Relaxed crystal structures

HfNbAg (P4/nmm), relaxed in r2SCAN:
{"group": "P4/nmm", "origin": 2, "cell": {"a": 3.407, "c": 9.714}, "sites": [["Hf", "2c", 0.25, 0.25, 0.2458], ["Nb", "2c", 0.25, 0.25, 0.5772], ["Ag", "2c", 0.25, 0.25, 0.9223]]}

Nb5Al (C2/m), relaxed in r2SCAN:
{"group": "C2/m", "cell": {"a": 9.786, "b": 4.683, "c": 5.649, "beta": 124.88}, "sites": [["Al", "2a", 0, 0, 0], ["Nb", "2c", 0, 0, 0.5], ["Nb", "4i", 0.3292, 0, 0.0072], ["Nb", "4i", 0.3382, 0, 0.5155]]}
